Relaxed structures: P4/nmm PbBrF(001) on F-43m ZnTe(110)

3 cells of PbBrF(001) on 2 of ZnTe(110), with [100] along [1-10]; the film is strained by +3.1% and −2.8% in the plane and +0.1% along its normal. The learned potential PET-MAD placed the film on the substrate, for up to three pairs of terminations. DFT then relaxed up to 6 Å on each side of the interface, with the rest of the substrate held and the rest of the film rigid, and the same atoms of each slab alone.

The interface (18 Br, 18 F, 18 Pb, 18 Te and 18 Zn atoms), relaxed in r2SCAN+rVV10:
90
Lattice="4.303 0 0 0 12.1707 0 0 0 53.76" pbc="T T F"
Te 2.148 4.4 6.717
Te 2.148 10.485 6.717
Zn 4.298 5.62 7.445
Zn 4.298 11.705 7.445
Zn 2.15 3.059 8.978
Zn 2.15 9.144 8.978
Te 4.3 1.528 9.082
Te 4.3 7.613 9.082
Te 2.152 4.547 11.186
Zn 0.001 6.075 11.229
Te 2.152 10.633 11.186
Zn 0.001 12.16 11.229
Te 0 1.521 13.352
Zn 2.151 3.043 13.352
Te 0 7.607 13.352
Zn 2.151 9.128 13.352
Zn 0 0 15.504
Te 2.151 4.564 15.504
Zn 0 6.085 15.504
Te 2.151 10.649 15.504
Te 0 1.521 17.655
Zn 2.151 3.043 17.655
Te 0 7.607 17.655
Zn 2.151 9.128 17.655
Zn 0.005 12.077 19.735
Te 2.156 4.649 19.759
Te 2.156 10.57 19.847
Zn 0.004 6.167 19.852
Te 0.008 1.56 21.753
Zn 2.16 3.026 21.795
Te 0.008 7.611 22.102
Zn 2.159 9.166 22.119
Zn 0.01 5.569 23.728
Zn 0.012 12.158 23.779
Te 2.162 4.206 24.101
Te 2.163 10.803 24.182
Br 0.012 1.364 26.25
Br 0.012 5.675 26.681
Br 0.012 9.367 26.76
Pb 2.162 3.452 27.641
Pb 2.16 11.475 27.633
Pb 2.163 7.515 28.006
F 2.163 1.433 29.097
F 0.012 3.384 29.059
F 0.013 11.603 29.136
F 2.164 5.352 29.252
F 2.163 9.609 29.3
F 0.012 7.477 29.384
Pb 0.011 1.406 30.528
Pb 0.012 5.403 30.711
Pb 0.012 9.589 30.715
Br 2.163 3.435 31.854
Br 2.163 7.492 31.854
Br 2.163 11.549 31.854
Br 0.012 1.409 34.114
Br 0.012 5.466 34.114
Br 0.012 9.523 34.114
Pb 2.164 3.438 35.307
Pb 2.164 7.495 35.307
Pb 2.164 11.552 35.307
F 2.162 1.41 36.772
F 0.012 3.436 36.751
F 2.162 5.467 36.772
F 0.012 7.493 36.751
F 2.162 9.524 36.772
F 0.012 11.55 36.751
Pb 0.012 1.407 38.217
Pb 0.012 5.464 38.217
Pb 0.012 9.521 38.217
Br 2.163 3.435 39.41
Br 2.163 7.492 39.41
Br 2.163 11.549 39.41
Br 0.012 1.409 41.67
Br 0.012 5.466 41.67
Br 0.012 9.523 41.67
Pb 2.164 3.44 42.865
Pb 2.164 7.496 42.865
Pb 2.164 11.553 42.865
F 2.169 1.412 44.334
F 0.015 3.442 44.316
F 2.169 5.469 44.334
F 0.015 7.499 44.316
F 2.169 9.526 44.334
F 0.015 11.556 44.316
Pb 0.007 1.406 45.789
Pb 0.007 5.463 45.789
Pb 0.007 9.52 45.789
Br 2.167 3.444 47.056
Br 2.167 7.5 47.056
Br 2.167 11.557 47.056

The strained slab of P4/nmm PbBrF(001) alone (18 Br, 18 F and 18 Pb atoms), relaxed in r2SCAN+rVV10:
54
Lattice="4.303 0 0 0 12.1707 0 0 0 33.6" pbc="T T F"
Br 0.019 1.414 6.546
Br 0.019 5.471 6.546
Br 0.018 9.53 6.545
Pb 2.155 3.439 7.801
Pb 2.156 7.496 7.8
Pb 2.158 11.552 7.801
F 0.019 3.44 9.24
F 0.018 7.498 9.237
F 0.017 11.554 9.24
F 2.164 1.413 9.253
F 2.165 5.47 9.253
F 2.165 9.528 9.255
Pb 0.013 1.412 10.697
Pb 0.013 5.469 10.696
Pb 0.014 9.525 10.697
Br 2.165 3.439 11.894
Br 2.165 7.496 11.894
Br 2.165 11.553 11.894
Br 0.014 1.413 14.154
Br 0.014 5.47 14.154
Br 0.014 9.527 14.154
Pb 2.166 3.441 15.347
Pb 2.166 7.498 15.347
Pb 2.166 11.555 15.347
F 2.164 1.413 16.812
F 0.014 3.439 16.791
F 2.164 5.47 16.812
F 0.014 7.496 16.791
F 2.164 9.527 16.812
F 0.014 11.553 16.791
Pb 0.014 1.41 18.256
Pb 0.014 5.467 18.256
Pb 0.014 9.524 18.256
Br 2.165 3.439 19.45
Br 2.165 7.496 19.45
Br 2.165 11.553 19.45
Br 0.014 1.413 21.71
Br 0.014 5.47 21.71
Br 0.014 9.527 21.71
Pb 2.166 3.443 22.905
Pb 2.166 7.5 22.905
Pb 2.166 11.557 22.905
F 2.171 1.415 24.374
F 0.017 3.445 24.355
F 2.171 5.472 24.374
F 0.017 7.502 24.355
F 2.171 9.529 24.374
F 0.017 11.559 24.355
Pb 0.009 1.41 25.829
Pb 0.009 5.467 25.829
Pb 0.009 9.524 25.829
Br 2.169 3.447 27.096
Br 2.169 7.504 27.096
Br 2.169 11.561 27.096
